Relaxed crystal structures

CdGaSbS (R3m), relaxed in r2SCAN:
{"group": "R3m", "cell": {"a": 4.26, "c": 41.509}, "sites": [["Cd", "3a", 0, 0, 0], ["Cd", "3a", 0, 0, 0.7482], ["Ga", "3a", 0, 0, 0.2441], ["Ga", "3a", 0, 0, 0.4917], ["Sb", "3a", 0, 0, 0.9325], ["Sb", "3a", 0, 0, 0.1797], ["S", "3a", 0, 0, 0.4351], ["S", "3a", 0, 0, 0.688]]}
